Relaxed structures: Fm-3m Pt(100) on Pnma CsPbBr3(010)

9 cells of Pt(100) on 1 of CsPbBr3(010), with [01-1] along [001]; the film is strained by +1.0% and −4.9% in the plane and +2.7% along its normal. The learned potential PET-MAD placed the film on the substrate, for up to three pairs of terminations. DFT then relaxed up to 6 Å on each side of the interface, with the rest of the substrate held and the rest of the film rigid, and the same atoms of each slab alone.

The interface (Br24Cs8Pb8Pt54), relaxed in r2SCAN+rVV10:
94
Lattice="7.9385 0 0 0 8.429 0 0 0 48" pbc="T T F"
Br 0.334 0.029 7.298
Br 3.622 4.257 7.302
Cs 7.91 3.66 7.585
Cs 4.011 7.874 7.585
Br 5.485 1.664 9.904
Br 6.424 5.88 9.906
Pb 3.96 4.213 10.225
Pb 0.011 8.424 10.221
Br 1.503 2.573 10.694
Br 2.468 6.785 10.694
Cs 3.791 0.582 13.256
Br 4.482 4.184 13.256
Cs 0.179 4.796 13.256
Br 7.426 8.398 13.256
Br 1.507 2.561 15.787
Br 2.463 6.776 15.787
Pb 0 0 16.195
Pb 3.969 4.215 16.195
Br 5.476 1.653 16.604
Br 6.432 5.868 16.604
Br 0.513 0.031 19.135
Cs 7.76 3.633 19.135
Br 3.457 4.245 19.135
Cs 4.148 7.847 19.135
Br 5.476 1.653 21.666
Br 6.432 5.868 21.666
Pb 0 0 22.074
Pb 3.969 4.215 22.074
Br 1.507 2.561 22.482
Br 2.463 6.776 22.482
Cs 3.836 0.618 24.817
Cs 0.118 4.802 24.828
Br 7.408 0.084 25.004
Br 4.436 4.136 25.034
Br 2.244 6.785 27.017
Br 1.164 2.757 28.018
Br 6.644 5.54 28.105
Pb 3.712 4.557 28.198
Pb 0.052 8.355 28.247
Br 4.48 1.046 28.582
Pt 1.568 2.574 30.506
Pt 4.244 2.72 30.523
Pt 6.887 5.378 30.572
Pt 4.191 8.071 30.645
Pt 1.59 5.46 30.714
Pt 1.537 8.189 30.655
Pt 6.871 2.58 30.786
Pt 4.226 5.423 30.761
Pt 6.847 8.21 30.809
Pt 2.88 1.232 32.601
Pt 2.884 3.925 32.635
Pt 0.26 1.22 32.733
Pt 5.5 1.205 32.714
Pt 0.248 4.032 32.676
Pt 5.541 4.009 32.707
Pt 0.242 6.792 32.739
Pt 5.544 6.8 32.749
Pt 2.896 6.871 32.726
Pt 1.567 2.616 34.723
Pt 4.206 2.603 34.726
Pt 6.862 2.617 34.73
Pt 1.584 5.402 34.692
Pt 4.209 5.401 34.72
Pt 1.567 8.244 34.733
Pt 4.206 8.248 34.722
Pt 6.861 8.233 34.743
Pt 6.862 5.409 34.753
Pt 0.246 1.204 36.743
Pt 2.893 1.204 36.743
Pt 5.539 1.204 36.743
Pt 0.246 4.013 36.743
Pt 2.893 4.013 36.743
Pt 5.539 4.013 36.743
Pt 0.246 6.823 36.743
Pt 2.893 6.823 36.743
Pt 5.539 6.823 36.743
Pt 1.569 2.609 38.756
Pt 4.215 2.609 38.756
Pt 6.861 2.609 38.756
Pt 1.569 5.419 38.756
Pt 4.215 5.419 38.756
Pt 6.861 5.419 38.756
Pt 1.569 8.228 38.756
Pt 4.215 8.228 38.756
Pt 6.861 8.228 38.756
Pt 0.247 1.206 40.723
Pt 2.893 1.206 40.723
Pt 5.539 1.206 40.723
Pt 0.247 4.016 40.723
Pt 2.893 4.016 40.723
Pt 5.539 4.016 40.723
Pt 0.247 6.825 40.723
Pt 2.893 6.825 40.723
Pt 5.539 6.825 40.723

The strained slab of Fm-3m Pt(100) alone (Pt54), relaxed in r2SCAN+rVV10:
54
Lattice="7.9385 0 0 0 8.429 0 0 0 23.04" pbc="T T F"
Pt 1.557 2.606 6.51
Pt 4.203 2.603 6.51
Pt 6.849 2.605 6.51
Pt 1.557 5.416 6.51
Pt 4.203 5.412 6.51
Pt 6.849 5.414 6.51
Pt 1.557 8.225 6.51
Pt 4.203 8.222 6.51
Pt 6.849 8.224 6.51
Pt 0.235 1.2 8.494
Pt 2.881 1.2 8.494
Pt 5.528 1.199 8.494
Pt 0.235 4.01 8.495
Pt 2.881 4.009 8.495
Pt 5.528 4.009 8.495
Pt 0.235 6.82 8.495
Pt 2.881 6.819 8.495
Pt 5.527 6.818 8.495
Pt 1.559 2.603 10.507
Pt 4.205 2.603 10.507
Pt 6.851 2.603 10.507
Pt 1.559 5.413 10.508
Pt 4.205 5.413 10.508
Pt 6.851 5.413 10.507
Pt 1.559 8.223 10.508
Pt 4.205 8.223 10.507
Pt 6.851 8.223 10.507
Pt 0.236 1.197 12.522
Pt 2.882 1.197 12.522
Pt 5.528 1.197 12.522
Pt 0.236 4.006 12.522
Pt 2.882 4.006 12.522
Pt 5.528 4.006 12.522
Pt 0.236 6.816 12.522
Pt 2.882 6.816 12.522
Pt 5.528 6.816 12.522
Pt 1.558 2.602 14.535
Pt 4.204 2.602 14.535
Pt 6.85 2.602 14.535
Pt 1.558 5.412 14.535
Pt 4.204 5.412 14.535
Pt 6.85 5.412 14.535
Pt 1.558 8.221 14.535
Pt 4.204 8.221 14.535
Pt 6.85 8.221 14.535
Pt 0.236 1.199 16.502
Pt 2.882 1.199 16.502
Pt 5.528 1.199 16.502
Pt 0.236 4.008 16.502
Pt 2.882 4.008 16.502
Pt 5.528 4.008 16.502
Pt 0.236 6.818 16.502
Pt 2.882 6.818 16.502
Pt 5.528 6.818 16.502

The interface (Br24Cs8Pb8Pt54), relaxed in r2SCAN+rVV10:
94
Lattice="7.9385 0 0 0 8.429 0 0 0 48" pbc="T T F"
Br 1.505 2.503 7.304
Br 2.477 6.724 7.304
Pb 3.928 4.142 7.527
Pb 0.044 8.354 7.527
Br 5.606 1.722 8.086
Br 6.309 5.936 8.092
Br 0.515 0.004 10.353
Cs 7.768 3.653 10.403
Br 3.457 4.221 10.357
Cs 4.153 7.87 10.402
Br 5.476 1.653 12.949
Br 6.432 5.868 12.949
Pb 0 0 13.357
Pb 3.969 4.215 13.357
Br 1.507 2.561 13.766
Br 2.463 6.776 13.766
Cs 3.791 0.582 16.297
Br 4.482 4.184 16.297
Cs 0.179 4.796 16.297
Br 7.426 8.398 16.297
Br 1.507 2.561 18.828
Br 2.463 6.776 18.828
Pb 0 0 19.236
Pb 3.969 4.215 19.236
Br 5.476 1.653 19.644
Br 6.432 5.868 19.644
Br 0.513 0.031 22.175
Cs 7.76 3.633 22.175
Br 3.457 4.245 22.175
Cs 4.148 7.847 22.175
Br 5.534 1.704 24.536
Br 6.314 5.93 24.594
Pb 7.882 0.006 25.099
Pb 3.98 4.181 25.114
Br 1.56 2.468 25.284
Br 2.326 6.627 25.261
Cs 3.731 0.446 27.582
Cs 0.15 4.745 27.647
Br 7.396 0.131 28.064
Br 4.408 4.08 28.118
Pt 7.172 0.693 30.55
Pt 4.501 3.236 30.544
Pt 1.851 3.394 30.736
Pt 1.863 6.199 30.728
Pt 4.516 0.489 30.794
Pt 1.881 0.55 30.763
Pt 7.16 3.453 30.755
Pt 4.508 6.208 30.754
Pt 7.156 6.204 30.782
Pt 0.532 1.96 32.71
Pt 3.2 2.003 32.709
Pt 5.838 1.976 32.664
Pt 3.197 4.755 32.697
Pt 5.816 4.761 32.721
Pt 0.531 7.626 32.726
Pt 5.848 7.611 32.748
Pt 0.549 4.807 32.752
Pt 3.181 7.562 32.771
Pt 1.869 0.578 34.733
Pt 4.514 0.577 34.741
Pt 1.863 3.376 34.733
Pt 4.515 3.365 34.745
Pt 7.154 3.374 34.734
Pt 4.512 6.166 34.74
Pt 7.155 6.199 34.741
Pt 7.153 0.588 34.752
Pt 1.863 6.184 34.763
Pt 0.542 1.974 36.759
Pt 3.188 1.974 36.759
Pt 5.835 1.974 36.759
Pt 0.542 4.783 36.759
Pt 3.188 4.783 36.759
Pt 5.835 4.783 36.759
Pt 0.542 7.593 36.759
Pt 3.188 7.593 36.759
Pt 5.835 7.593 36.759
Pt 1.865 0.569 38.772
Pt 4.511 0.569 38.772
Pt 7.157 0.569 38.772
Pt 1.865 3.379 38.772
Pt 4.511 3.379 38.772
Pt 7.157 3.379 38.772
Pt 1.865 6.188 38.772
Pt 4.511 6.188 38.772
Pt 7.157 6.188 38.772
Pt 0.543 1.976 40.739
Pt 3.189 1.976 40.739
Pt 5.835 1.976 40.739
Pt 0.543 4.785 40.739
Pt 3.189 4.785 40.739
Pt 5.835 4.785 40.739
Pt 0.543 7.595 40.739
Pt 3.189 7.595 40.739
Pt 5.835 7.595 40.739
